Relaxed structures from a DFT study of N on O's site in amorphous In-Ga-Zn oxide (In:Ga:Zn = 1:3:2)

They can include metastable forms and reference structures, such as a clean host or a free molecule. Learned potentials proposed many of the starting structures, and made any amorphous part.

A periodic cell (Ga36In12NO95Zn24, charge +1), relaxed in r2SCAN:
168
Lattice="12.9185 0 0 0 12.9185 0 0 0 12.9185" pbc="T T T"
O 2.414 2.281 0.074
Ga 10.402 4.779 0.245
O 10.722 11.765 0.268
O 2.227 5.265 0.351
Zn 6.419 1.241 0.732
O 6.62 3.085 0.722
Zn 7.769 6.549 0.658
Zn 4.842 8.943 0.707
O 7.087 12.275 0.686
O 1.327 7.918 0.791
O 4.658 10.935 0.754
Ga 11.062 1.722 0.905
O 11.478 8.116 1.124
O 0.575 10.781 1.058
O 11.434 3.532 1.155
In 2.597 11.329 1.222
O 8.611 9.791 1.324
O 9.349 5.683 1.4
In 8.999 12.074 1.392
O 12.543 0.758 1.493
O 5.203 5.501 1.475
Ga 12.126 11.894 1.458
Zn 1.425 1.602 1.697
O 9.66 1.144 1.935
Ga 0.019 7.345 1.971
Ga 5.753 11.923 1.998
Ga 5.571 3.83 2.078
Zn 10.351 9.245 2.199
O 7.218 7.288 2.333
O 2.499 0.141 2.356
In 2.278 4.791 2.421
O 4.505 8.27 2.381
O 0.108 5.66 2.628
O 5.959 0.765 2.653
O 1.002 3.179 2.721
O 3.914 3.293 2.745
Ga 12.264 3.971 2.792
Zn 7.34 9.141 2.838
Ga 5.355 6.744 2.851
O 11.487 10.786 2.908
O 2.535 10.245 3.038
Zn 8.984 6.436 3.152
O 6.004 10.614 3.228
Zn 2.759 8.182 3.329
O 8.718 11.623 3.407
O 6.681 3.656 3.542
O 0.626 8.283 3.464
O 3.203 6.215 3.558
Zn 0.575 10.245 3.556
O 9.842 8.117 3.659
Zn 9.976 1.762 3.831
Ga 6.686 1.813 4.01
O 11.013 3.496 4.054
Zn 4.195 10.306 4.199
Ga 10.346 11.552 4.211
Ga 2.386 12.674 4.157
O 11.104 0.235 4.537
Ga 3.685 2.627 4.456
O 5.963 6.349 4.537
Zn 7.276 11.199 4.64
O 8.83 5.326 4.74
O 0.786 11.867 4.709
O 8.293 1.625 4.788
O 2.328 1.443 4.906
O 7.474 9.17 4.927
O 3.944 12.059 4.853
Ga 7.039 4.891 4.971
Zn 0.126 7.284 5.015
O 3.908 8.633 5.072
O 5.291 1.964 5.256
Ga 9.277 8.753 5.264
Ga 10.484 4.723 5.405
Zn 3.281 5.713 5.482
O 9.981 10.456 5.636
Ga 12.543 0.033 5.659
O 3.066 3.844 5.674
O 11.864 5.924 5.717
In 5.813 8.106 5.9
O 6.685 12.313 6.035
Zn 4.718 0.183 6.218
O 1.579 6.643 6.237
O 12.692 8.962 6.166
Zn 8.018 0.836 6.543
O 12.705 1.593 6.529
O 6.364 4.338 6.563
O 9.71 7.634 6.632
In 1.811 2.428 6.757
O 4.33 6.678 6.876
In 2.84 8.156 6.906
O 9.796 0.351 7.1
O 10.316 3.921 7.061
O 2.365 10.201 7.059
Ga 5.458 2.82 7.168
Zn 0.266 5.453 7.168
Ga 0.573 10.243 7.216
O 7.043 7.143 7.262
O 12.439 11.792 7.304
O 3.879 1.673 7.387
O 5.457 9.726 7.355
In 11.586 7.942 7.599
Ga 6.363 11.3 7.565
In 10.096 11.302 7.596
In 10.835 2.024 7.669
O 6.821 1.704 7.861
O 0.815 3.838 7.907
In 5.714 5.813 8.149
Ga 8.578 7.55 8.093
O 4.846 12.267 8.2
O 8.022 11.299 8.291
N 10.477 9.438 8.643
O 4.952 3.938 8.679
Zn 10.437 5.062 8.677
O 12.095 6.277 8.671
In 3.846 10.419 8.672
Zn 0.16 0.051 8.819
O 1.595 1.398 8.756
Ga 3.372 0.647 8.885
O 0.229 9.367 8.938
O 3.12 8.424 9.071
O 8.888 6.092 9.19
O 9.177 8.984 9.161
O 11.964 1.567 9.404
O 9.275 2.169 9.412
Ga 0.384 2.916 9.446
O 2.541 11.93 9.448
Ga 7.533 1.639 9.557
O 11.48 4.005 9.967
O 6.014 7.018 9.959
Ga 1.53 8.495 9.988
Ga 11.599 10.144 10.037
Ga 8.41 11.535 10.069
O 10.226 11.674 10.069
Ga 4.888 3.192 10.324
O 3.878 1.627 10.396
O 7.281 0.049 10.478
O 12.74 11.718 10.476
Zn 12.68 5.557 10.574
O 4.933 10.162 10.563
Ga 10.43 2.699 10.727
O 6.691 2.87 10.729
Zn 7.833 6.58 10.687
O 1.056 3.925 10.832
O 1.196 6.933 10.899
Ga 5.174 8.354 10.885
Ga 1.61 11.452 10.948
O 1.747 9.692 11.408
O 7.718 10.586 11.448
Zn 11.195 12.639 11.428
O 11.695 9.052 11.517
O 4.128 4.264 11.575
In 5.892 11.697 11.738
O 10.955 1.501 12.011
O 9.327 3.722 12.021
Ga 3.365 1.009 12.108
Ga 2.362 3.864 12.07
O 6.99 5.519 12.122
O 11.403 5.949 12.123
O 8.954 7.692 12.118
Ga 7.493 3.748 12.152
O 3.967 7.484 12.151
Ga 10.811 7.66 12.335
O 2.309 12.433 12.307
Zn 5.011 5.779 12.441
Ga 2.196 6.935 12.451
O 6.327 8.464 12.487
O 5.018 0.484 12.577
Ga 8.015 9.228 12.578
Zn 0.284 9.327 12.749

A periodic cell (Ga36In12NO95Zn24, charge +1), relaxed in HSE06:
168
Lattice="12.9185 0 0 0 12.9185 0 0 0 12.9185" pbc="T T T"
O 2.424 2.273 0.057
Ga 10.411 4.771 0.241
O 2.246 5.259 0.349
O 10.719 11.785 0.275
Zn 7.827 6.549 0.635
Zn 6.378 1.236 0.734
O 6.597 3.083 0.728
Zn 4.832 8.957 0.719
O 7.088 12.273 0.684
O 1.313 7.902 0.781
O 4.644 10.944 0.773
Ga 11.057 1.711 0.892
O 11.423 3.515 1.148
O 11.476 8.109 1.119
O 0.579 10.789 1.054
In 2.592 11.342 1.231
O 8.635 9.808 1.298
O 9.375 5.675 1.406
In 8.996 12.079 1.388
O 12.539 0.756 1.477
O 5.236 5.512 1.494
Ga 12.128 11.897 1.452
Zn 1.42 1.604 1.681
O 9.666 1.131 1.93
Ga 0.015 7.343 1.974
Ga 5.766 11.908 1.995
Ga 5.565 3.838 2.094
Zn 10.374 9.258 2.188
O 7.28 7.326 2.301
O 2.482 0.139 2.363
In 2.246 4.795 2.418
O 4.515 8.228 2.376
O 0.069 5.646 2.578
O 5.958 0.75 2.652
O 0.993 3.18 2.708
O 3.91 3.32 2.766
Ga 12.253 3.96 2.779
Ga 5.496 6.787 2.81
Zn 7.436 9.174 2.857
O 11.49 10.799 2.901
O 2.544 10.211 3.011
Zn 9.021 6.432 3.157
O 6.016 10.607 3.225
Zn 2.78 8.152 3.337
O 8.724 11.59 3.393
O 6.681 3.652 3.547
O 0.59 8.279 3.469
Zn 0.596 10.24 3.544
O 3.056 6.205 3.606
O 9.795 8.158 3.648
Zn 9.97 1.75 3.828
Ga 6.676 1.811 4.006
O 11.011 3.48 4.044
Zn 4.186 10.312 4.186
Ga 10.347 11.545 4.205
Ga 2.381 12.7 4.166
Ga 3.684 2.65 4.474
O 6.001 6.366 4.513
O 11.094 0.222 4.558
Zn 7.272 11.206 4.641
O 8.842 5.312 4.736
O 0.789 11.875 4.694
O 8.28 1.598 4.774
O 2.332 1.461 4.915
O 3.925 12.059 4.856
Ga 7.047 4.892 4.97
Zn 0.131 7.293 5.042
O 7.476 9.179 4.951
O 3.923 8.645 5.085
O 5.289 1.969 5.252
Ga 9.278 8.766 5.278
Ga 10.497 4.699 5.401
Zn 3.22 5.711 5.503
O 9.981 10.465 5.638
Ga 12.544 0.019 5.661
O 3.073 3.839 5.716
O 11.878 5.891 5.692
In 5.813 8.108 5.9
O 6.684 12.307 6.045
Zn 4.722 0.185 6.211
O 12.668 8.957 6.191
O 1.566 6.677 6.295
Zn 8.018 0.839 6.544
O 12.712 1.571 6.538
O 6.357 4.348 6.555
O 9.719 7.641 6.635
In 1.812 2.424 6.767
O 4.333 6.681 6.866
In 2.862 8.166 6.915
O 9.791 0.349 7.13
O 10.325 3.897 7.056
O 2.353 10.189 7.082
Ga 5.464 2.828 7.173
Zn 0.251 5.453 7.177
Ga 0.565 10.228 7.231
O 7.033 7.156 7.272
O 12.443 11.782 7.3
O 3.894 1.675 7.391
O 5.45 9.725 7.367
In 11.578 7.957 7.628
Ga 6.359 11.294 7.57
In 10.088 11.3 7.592
In 10.846 2.013 7.671
O 6.83 1.721 7.864
O 0.808 3.828 7.902
In 5.702 5.825 8.14
Ga 8.579 7.545 8.084
O 4.842 12.26 8.2
O 8.02 11.286 8.29
N 10.463 9.448 8.643
O 1.608 1.396 8.747
O 4.978 3.95 8.685
Zn 10.425 5.048 8.673
O 12.07 6.28 8.663
In 3.846 10.422 8.681
Zn 0.164 0.056 8.807
Ga 3.381 0.648 8.882
O 0.219 9.357 8.949
O 3.116 8.436 9.072
O 9.186 8.982 9.141
O 8.881 6.095 9.183
O 11.975 1.573 9.392
O 9.275 2.175 9.42
Ga 0.388 2.916 9.443
O 2.557 11.934 9.461
Ga 7.536 1.645 9.56
O 11.472 4.003 9.972
O 6.001 7.021 9.957
Ga 1.531 8.494 9.988
Ga 11.591 10.145 10.039
Ga 8.41 11.537 10.062
O 10.223 11.666 10.077
Ga 4.891 3.198 10.322
O 3.878 1.635 10.39
O 7.283 0.047 10.462
O 12.742 11.719 10.467
Zn 12.676 5.556 10.574
O 4.937 10.162 10.569
Ga 10.418 2.71 10.733
O 6.688 2.864 10.741
Zn 7.816 6.57 10.676
O 1.058 3.918 10.831
O 1.203 6.933 10.897
Ga 5.176 8.355 10.896
Ga 1.607 11.454 10.946
O 1.738 9.695 11.399
O 7.713 10.59 11.437
Zn 11.194 12.639 11.425
O 11.688 9.057 11.52
O 4.127 4.266 11.568
In 5.901 11.695 11.726
O 10.946 1.503 12.001
O 9.317 3.719 12.034
Ga 3.364 0.998 12.09
Ga 2.366 3.86 12.065
O 6.995 5.515 12.128
O 11.384 5.952 12.113
O 8.953 7.702 12.118
Ga 7.483 3.743 12.166
O 3.967 7.481 12.151
Ga 10.809 7.664 12.335
O 2.308 12.428 12.307
O 5.017 0.466 12.545
Zn 5.009 5.775 12.457
Ga 2.198 6.929 12.45
O 6.321 8.484 12.492
Ga 8.009 9.237 12.571
Zn 0.291 9.325 12.749

A periodic cell (Ga36In12NO95Zn24, net moment 1 μB), relaxed in r2SCAN:
168
Lattice="12.9185 0 0 0 12.9185 0 0 0 12.9185" pbc="T T T"
O 2.438 2.267 0.037
Ga 10.345 4.823 0.267
O 10.73 11.8 0.25
O 2.085 5.175 0.373
Zn 4.804 8.808 0.473
O 6.684 3.15 0.633
Zn 6.498 1.312 0.665
O 4.736 10.899 0.65
O 7.132 12.365 0.663
Zn 7.437 6.338 0.751
Ga 11.075 1.757 0.908
O 1.329 7.898 0.928
O 11.4 3.575 1.179
O 0.602 10.805 1.196
In 2.68 11.319 1.159
O 11.467 8.098 1.279
O 5.491 5.575 1.383
O 9.184 5.613 1.395
O 8.565 9.826 1.408
In 9.011 12.06 1.398
O 12.556 0.773 1.477
Ga 12.102 11.914 1.467
Zn 1.447 1.586 1.657
O 9.695 1.155 1.946
Ga 5.741 12.013 1.899
Ga 5.632 3.886 2.003
Ga 0.012 7.36 2.106
O 2.584 0.146 2.293
O 4.737 8.398 2.344
Zn 10.256 9.217 2.293
In 2.263 4.764 2.415
O 7.279 7.331 2.382
O 5.948 0.855 2.578
O 0.984 3.16 2.689
O 3.961 3.365 2.695
Ga 12.26 3.98 2.802
O 0.114 5.672 2.778
Ga 5.345 6.745 2.809
Zn 7.024 9.171 2.755
O 2.609 10.215 2.942
O 11.397 10.825 2.889
Zn 8.958 6.48 3.138
Zn 2.852 8.23 3.206
O 5.962 10.776 3.205
O 3.275 6.272 3.386
Zn 0.625 10.291 3.41
O 8.684 11.756 3.431
O 6.691 3.667 3.512
O 0.613 8.348 3.551
Zn 9.985 1.778 3.833
O 9.918 8.069 3.796
Ga 6.705 1.836 3.96
O 11.019 3.536 4.089
Ga 2.413 12.714 4.099
Zn 4.214 10.331 4.162
Ga 10.308 11.599 4.218
Ga 3.736 2.632 4.394
O 5.894 6.322 4.512
O 11.093 0.261 4.593
Zn 7.262 11.22 4.617
O 0.79 11.911 4.555
O 2.336 1.486 4.816
O 8.295 1.648 4.784
O 8.789 5.356 4.763
O 7.355 9.186 4.872
O 3.917 12.057 4.852
Ga 6.998 4.898 4.975
O 3.883 8.653 5.014
Zn 12.917 7.35 5.054
O 5.301 1.909 5.207
Zn 3.279 5.726 5.335
Ga 9.139 8.81 5.26
Ga 10.431 4.747 5.424
O 3.085 3.857 5.592
O 9.917 10.491 5.626
Ga 12.592 12.915 5.626
O 11.662 6.088 5.893
In 5.75 8.055 5.881
O 1.536 6.582 6.067
O 6.733 12.246 6.105
Zn 4.772 0.108 6.211
O 12.654 8.849 6.383
Zn 8.02 0.818 6.51
O 12.748 1.558 6.502
O 6.256 4.29 6.514
In 1.841 2.419 6.704
O 4.192 6.684 6.785
O 9.396 7.935 6.827
In 2.699 8.164 6.789
O 10.338 3.867 7.045
O 2.309 10.223 6.977
Ga 5.439 2.755 7.122
O 9.753 0.309 7.172
Zn 0.347 5.508 7.191
O 6.896 6.899 7.189
O 3.868 1.604 7.322
O 12.473 11.792 7.277
O 5.501 9.643 7.372
Ga 0.535 10.181 7.355
In 10.864 1.969 7.633
In 11.339 7.759 7.593
Ga 6.419 11.215 7.633
In 10.139 11.261 7.604
O 6.83 1.69 7.83
O 0.81 3.819 7.835
In 5.443 5.748 8.12
O 4.863 12.211 8.145
Ga 8.248 7.497 8.197
O 8.086 11.051 8.368
O 4.836 3.828 8.627
Zn 10.566 5.005 8.632
N 10.79 9.525 8.643
In 3.836 10.355 8.605
O 1.628 1.393 8.736
O 12.224 6.277 8.707
Zn 0.189 0.054 8.797
Ga 3.391 0.602 8.847
O 3.01 8.415 8.925
O 9.173 6.187 9.141
O 0.379 9.529 9.137
O 11.991 1.568 9.371
O 9.303 2.194 9.399
Ga 0.414 2.922 9.408
O 2.581 11.892 9.424
Ga 7.566 1.645 9.513
O 7.744 8.38 9.74
O 5.427 6.822 9.942
O 11.554 4.001 9.983
Ga 1.623 8.482 10.09
Ga 11.721 10.192 10.139
Ga 8.457 11.531 10.111
O 10.27 11.683 10.082
Ga 4.877 3.141 10.294
O 5.207 10.203 10.349
O 7.301 0.041 10.402
O 3.923 1.549 10.373
Ga 6.018 8.524 10.41
O 12.788 11.808 10.536
Zn 12.73 5.563 10.62
Ga 10.446 2.736 10.72
O 6.696 2.869 10.664
O 1.137 3.936 10.762
Zn 8.343 6.708 10.787
Ga 1.649 11.443 10.926
O 1.192 6.964 11.023
Zn 11.207 12.693 11.432
O 4.161 4.253 11.54
O 1.879 9.722 11.503
O 11.837 9.123 11.641
O 7.86 10.686 11.602
Zn 5.048 6.029 11.713
In 5.943 11.691 11.722
O 7.098 5.616 11.891
O 10.98 1.553 12.012
Ga 7.499 3.83 12.033
O 9.345 3.77 11.968
Ga 2.4 3.86 12.048
Ga 3.403 0.994 12.098
O 11.444 5.957 12.188
O 9.178 7.794 12.213
O 6.435 8.439 12.33
O 2.333 12.432 12.292
O 3.889 7.437 12.37
Ga 10.979 7.707 12.446
O 5.051 0.48 12.596
Ga 2.194 6.886 12.589
Ga 8.097 9.212 12.633
Zn 0.435 9.355 12.845

A periodic cell (Ga36In12NO95Zn24, net moment 1 μB), relaxed in HSE06:
168
Lattice="12.9185 0 0 0 12.9185 0 0 0 12.9185" pbc="T T T"
O 2.452 2.259 0.02
Ga 10.334 4.823 0.273
O 10.731 11.818 0.265
O 2.1 5.168 0.369
Zn 4.8 8.794 0.473
O 6.662 3.144 0.638
Zn 6.463 1.303 0.672
O 4.729 10.913 0.666
O 7.139 12.359 0.668
Zn 7.426 6.321 0.762
Ga 11.074 1.754 0.901
O 1.309 7.883 0.905
O 11.384 3.573 1.183
O 0.609 10.815 1.18
In 2.68 11.335 1.172
O 11.465 8.089 1.278
O 5.509 5.575 1.417
O 9.178 5.619 1.397
O 8.586 9.831 1.39
In 9.014 12.071 1.399
O 12.556 0.776 1.462
Ga 12.112 11.918 1.466
Zn 1.448 1.592 1.643
O 9.706 1.147 1.946
Ga 5.762 11.986 1.903
Ga 5.628 3.887 2.019
Ga 0.013 7.354 2.1
O 2.569 0.147 2.302
O 4.687 8.374 2.333
Zn 10.278 9.226 2.292
In 2.264 4.765 2.408
O 7.273 7.354 2.376
O 5.952 0.829 2.582
O 0.988 3.169 2.675
O 3.961 3.367 2.708
Ga 12.262 3.978 2.795
O 0.106 5.666 2.755
Ga 5.372 6.769 2.817
Zn 7.122 9.194 2.776
O 2.605 10.216 2.936
O 11.415 10.831 2.891
Zn 8.951 6.486 3.143
Zn 2.85 8.216 3.22
O 5.981 10.754 3.207
O 3.243 6.249 3.413
Zn 0.636 10.288 3.413
O 8.702 11.717 3.42
O 6.691 3.66 3.519
O 0.611 8.338 3.546
Zn 9.986 1.772 3.835
O 9.884 8.094 3.794
Ga 6.695 1.83 3.959
O 11.028 3.533 4.085
Zn 4.213 10.327 4.144
Ga 2.412 12.718 4.107
Ga 10.32 11.59 4.218
Ga 3.729 2.639 4.407
O 5.921 6.338 4.511
O 11.092 0.248 4.607
Zn 7.269 11.226 4.623
O 0.792 11.915 4.561
O 2.342 1.484 4.831
O 8.286 1.619 4.768
O 8.796 5.342 4.758
O 3.912 12.05 4.85
O 7.366 9.193 4.897
Ga 7.002 4.899 4.973
O 3.897 8.656 5.027
Zn 0.012 7.362 5.075
O 5.297 1.913 5.203
Ga 9.147 8.817 5.283
Ga 10.441 4.739 5.422
Zn 3.243 5.723 5.355
O 3.064 3.852 5.602
O 9.919 10.5 5.635
Ga 12.594 12.911 5.633
O 11.668 6.078 5.885
In 5.755 8.059 5.884
O 1.534 6.612 6.115
O 6.736 12.245 6.111
Zn 4.771 0.11 6.202
O 12.622 8.863 6.38
Zn 8.025 0.824 6.513
O 12.751 1.552 6.506
O 6.258 4.29 6.506
In 1.838 2.417 6.708
O 4.199 6.68 6.784
O 9.404 7.933 6.843
In 2.731 8.167 6.806
O 10.348 3.853 7.039
O 2.301 10.204 6.991
Ga 5.449 2.758 7.127
O 9.76 0.319 7.188
Zn 0.328 5.507 7.201
O 6.891 6.908 7.189
O 3.88 1.613 7.323
O 12.482 11.789 7.276
O 5.498 9.648 7.376
Ga 0.529 10.172 7.357
In 10.876 1.97 7.638
In 11.341 7.777 7.602
Ga 6.416 11.217 7.634
In 10.13 11.272 7.603
O 6.84 1.701 7.835
O 0.814 3.818 7.835
In 5.448 5.753 8.111
O 4.857 12.209 8.137
Ga 8.245 7.484 8.2
O 8.084 11.067 8.368
O 4.862 3.84 8.626
Zn 10.542 4.998 8.632
N 10.794 9.549 8.634
In 3.837 10.363 8.607
O 1.638 1.393 8.719
O 12.188 6.28 8.702
Zn 0.196 0.056 8.791
Ga 3.396 0.604 8.838
O 3.018 8.432 8.93
O 9.134 6.16 9.143
O 0.371 9.511 9.132
O 12.004 1.573 9.358
O 9.304 2.199 9.41
Ga 0.416 2.923 9.403
O 2.591 11.896 9.428
Ga 7.57 1.65 9.519
O 7.744 8.381 9.73
O 5.441 6.836 9.921
O 11.541 3.998 9.983
Ga 1.625 8.481 10.084
Ga 11.728 10.193 10.14
Ga 8.46 11.536 10.111
O 10.271 11.671 10.097
Ga 4.876 3.141 10.284
O 5.216 10.215 10.343
O 7.311 0.044 10.399
O 3.916 1.556 10.36
Ga 6.024 8.538 10.401
O 12.796 11.806 10.531
Zn 12.716 5.56 10.622
Ga 10.431 2.75 10.732
O 6.689 2.865 10.67
O 1.124 3.924 10.768
Zn 8.325 6.71 10.791
Ga 1.655 11.444 10.925
O 1.198 6.958 11.008
Zn 11.208 12.693 11.435
O 4.146 4.257 11.512
O 1.869 9.722 11.488
O 11.831 9.121 11.639
O 7.853 10.687 11.592
Zn 5.033 6.035 11.671
In 5.952 11.688 11.717
O 7.084 5.609 11.895
O 10.972 1.558 12.007
Ga 7.482 3.826 12.042
O 9.328 3.768 11.984
Ga 2.399 3.854 12.04
Ga 3.409 0.983 12.079
O 11.423 5.958 12.189
O 9.175 7.804 12.203
O 6.431 8.457 12.321
O 2.347 12.423 12.29
O 3.88 7.429 12.358
Ga 10.972 7.709 12.448
O 5.062 0.472 12.552
Ga 2.19 6.877 12.578
Ga 8.096 9.217 12.624
Zn 0.439 9.357 12.837

A periodic cell (Ga36In12NO95Zn24, charge -1), relaxed in r2SCAN:
168
Lattice="12.9185 0 0 0 12.9185 0 0 0 12.9185" pbc="T T T"
O 2.534 2.24 0.042
Ga 10.337 4.812 0.261
O 10.706 11.779 0.307
O 2.139 5.163 0.366
Zn 4.793 8.848 0.49
Zn 6.435 1.265 0.647
O 6.646 3.117 0.63
O 7.169 12.287 0.589
O 4.684 10.893 0.748
Zn 7.431 6.298 0.79
Ga 11.073 1.739 0.887
O 1.334 7.883 0.935
O 11.4 3.558 1.155
O 0.606 10.798 1.203
In 2.674 11.322 1.22
O 11.457 8.073 1.3
O 5.51 5.609 1.415
O 9.189 5.609 1.408
O 12.559 0.775 1.469
O 8.6 9.839 1.458
Ga 12.115 11.914 1.471
In 9.01 12.073 1.483
Zn 1.463 1.589 1.624
O 9.684 1.158 1.935
Ga 5.795 11.911 1.875
Ga 5.609 3.901 1.986
Ga 0.017 7.358 2.124
O 2.542 0.151 2.332
O 4.672 8.408 2.349
Zn 10.312 9.234 2.329
In 2.254 4.782 2.429
O 7.293 7.374 2.377
O 5.997 0.779 2.537
O 0.992 3.151 2.666
O 3.948 3.364 2.673
O 0.126 5.645 2.712
Ga 12.262 3.96 2.784
Ga 5.364 6.805 2.837
Zn 7.185 9.197 2.879
O 11.429 10.832 2.926
O 2.569 10.223 3.019
Zn 8.976 6.506 3.148
Zn 2.843 8.239 3.249
O 6.04 10.759 3.268
O 3.264 6.282 3.419
O 6.672 3.686 3.491
Zn 0.599 10.294 3.473
O 8.693 11.709 3.519
O 0.578 8.343 3.584
Zn 9.994 1.769 3.818
O 9.92 8.094 3.82
Ga 6.683 1.841 3.914
O 11.008 3.503 4.05
Ga 2.397 12.711 4.136
Zn 4.24 10.348 4.151
Ga 10.335 11.579 4.284
Ga 3.704 2.648 4.381
O 5.935 6.42 4.536
O 11.113 0.264 4.567
O 0.785 11.909 4.641
O 8.283 1.654 4.713
O 8.791 5.342 4.738
O 2.32 1.492 4.834
Zn 7.256 11.233 4.78
O 3.939 12.082 4.832
Ga 6.984 4.941 4.936
O 7.451 9.209 4.963
Zn 12.858 7.389 5.118
O 3.92 8.695 5.061
O 5.282 1.93 5.156
Ga 10.436 4.718 5.396
Zn 3.278 5.773 5.372
Ga 9.243 8.809 5.359
O 3.01 3.903 5.522
Ga 12.574 0.034 5.663
O 10.045 10.475 5.712
O 11.762 5.942 5.767
In 5.781 8.191 5.977
O 1.534 6.642 6.107
Zn 4.785 0.143 6.195
O 6.729 12.314 6.232
O 12.578 8.883 6.425
Zn 8.046 0.871 6.457
O 12.716 1.621 6.487
O 6.187 4.37 6.463
In 1.82 2.461 6.693
O 4.22 6.724 6.817
O 9.549 7.782 6.827
In 2.714 8.189 6.821
O 10.301 3.88 7.045
O 2.287 10.243 6.981
O 9.774 0.332 7.101
Ga 5.437 2.814 7.105
Zn 0.273 5.503 7.135
O 6.923 7.005 7.248
O 3.857 1.729 7.313
Ga 0.523 10.213 7.349
O 12.453 11.818 7.33
O 5.525 9.824 7.436
In 10.842 1.987 7.645
O 6.899 1.842 7.722
In 10.168 11.315 7.712
O 0.84 3.868 7.864
In 11.401 7.967 7.886
Ga 6.461 11.464 7.934
In 5.496 5.784 8.12
O 4.71 12.315 8.095
Ga 8.354 7.503 8.196
O 8.139 10.798 8.218
Zn 10.541 5.031 8.623
In 3.826 10.407 8.592
O 1.6 1.387 8.696
O 4.933 3.872 8.665
O 12.188 6.267 8.704
Ga 3.368 0.637 8.816
Zn 0.172 0.043 8.902
O 3.023 8.456 8.95
N 10.437 9.451 8.954
O 0.306 9.434 9.1
O 9.084 6.13 9.197
Ga 7.547 1.528 9.421
O 11.983 1.6 9.376
O 9.28 2.125 9.415
Ga 0.421 2.933 9.404
O 2.549 11.906 9.461
O 7.778 8.458 9.746
O 6.933 12.753 9.74
Ga 8.831 10.169 9.832
O 11.523 4.011 9.985
O 5.526 6.836 9.969
O 10.234 11.653 10.024
Ga 1.615 8.489 10.092
Ga 11.714 10.2 10.137
O 3.848 1.607 10.349
Ga 4.922 3.116 10.302
O 5.256 10.234 10.327
Ga 5.996 8.551 10.44
Zn 12.725 5.55 10.629
O 12.786 11.795 10.574
O 6.72 2.725 10.697
Ga 10.446 2.7 10.704
O 1.122 3.905 10.804
Zn 8.327 6.669 10.847
O 1.203 6.951 11.016
Ga 1.647 11.456 10.976
Zn 10.974 12.614 11.434
O 4.196 4.252 11.531
O 1.872 9.716 11.499
O 8.074 10.603 11.484
In 6.244 11.779 11.45
Zn 5.053 6.03 11.725
O 11.858 9.12 11.668
O 7.091 5.566 11.922
O 10.945 1.503 12
O 9.341 3.747 11.97
Ga 2.44 3.831 12.047
Ga 7.496 3.768 12.027
Ga 3.459 0.942 12.064
O 11.421 5.96 12.181
O 9.165 7.811 12.219
O 6.434 8.48 12.346
O 2.337 12.438 12.341
O 5.149 0.424 12.415
O 3.901 7.454 12.356
Ga 10.976 7.715 12.456
Ga 2.208 6.881 12.588
Ga 8.091 9.235 12.706
Zn 0.45 9.348 12.856
